Relaxed surfaces of CaAl2Si2 (P-3m1)

Miller indices refer to the conventional cell with roughly a = 4.1 Å, c = 7.1 Å. A slab's termination, or an adsorbate's site, needn't be the most stable one. Unless it was free, the lattice is the bulk crystal's, which may come from another functional.

A (0001) slab with F added as an adsorbate (12 Al, 6 Ca, 1 F and 12 Si atoms), relaxed in r2SCAN with the first 15 atoms held:
31
Lattice="0 7.1684 0 -6.208 3.5842 0 0 0 27.393" pbc="T T F"
Al -2.069 1.195 6.456
Al -4.139 4.779 6.456
Al 0 4.779 6.456
Si -4.139 2.389 6.82
Si 0 2.389 6.82
Si -2.069 5.974 6.82
Ca 0 0 8.894
Ca -2.069 3.584 8.894
Ca -4.139 7.168 8.894
Si -2.069 1.195 10.781
Si -4.139 4.779 10.781
Si 0 4.779 10.781
Al -4.139 2.389 11.529
Al 0 2.389 11.529
Al -2.069 5.974 11.529
Al -4.135 4.777 13.377
Al 0 4.783 13.377
Al -2.073 8.361 13.377
Si -4.139 2.389 14.109
Si 0 2.389 14.11
Si -2.069 5.974 14.109
Ca 0 0.019 16.075
Ca -2.053 3.574 16.075
Ca -4.155 7.159 16.075
Si -2.058 1.202 18.021
Si -4.15 4.786 18.021
Si 0 4.765 18.021
Al -4.139 2.389 18.486
Al -2.069 5.974 18.486
Al 0 2.389 18.918
F 0 2.389 20.58

A (0001) slab (12 Al, 6 Ca and 12 Si atoms), relaxed in r2SCAN with the first 15 atoms held:
30
Lattice="0 7.1684 0 -6.208 3.5842 0 0 0 27.393" pbc="T T F"
Al -2.069 1.195 6.456
Al -4.139 4.779 6.456
Al 0 4.779 6.456
Si -4.139 2.389 6.82
Si 0 2.389 6.82
Si -2.069 5.974 6.82
Ca 0 0 8.894
Ca -2.069 3.584 8.894
Ca -4.139 7.168 8.894
Si -2.069 1.195 10.781
Si -4.139 4.779 10.781
Si 0 4.779 10.781
Al -4.139 2.389 11.529
Al 0 2.389 11.529
Al -2.069 5.974 11.529
Al -2.07 1.194 13.36
Al -4.138 4.779 13.36
Al 0 4.779 13.36
Si -4.139 2.389 14.11
Si 0 2.389 14.109
Si -2.069 5.974 14.11
Ca 0 0.001 15.992
Ca -2.069 3.584 15.992
Ca -4.139 7.168 15.992
Si -2.07 1.195 18.064
Si -4.138 4.779 18.064
Si 0 4.779 18.064
Al -4.139 2.389 18.432
Al 0 2.389 18.427
Al -2.069 5.974 18.432
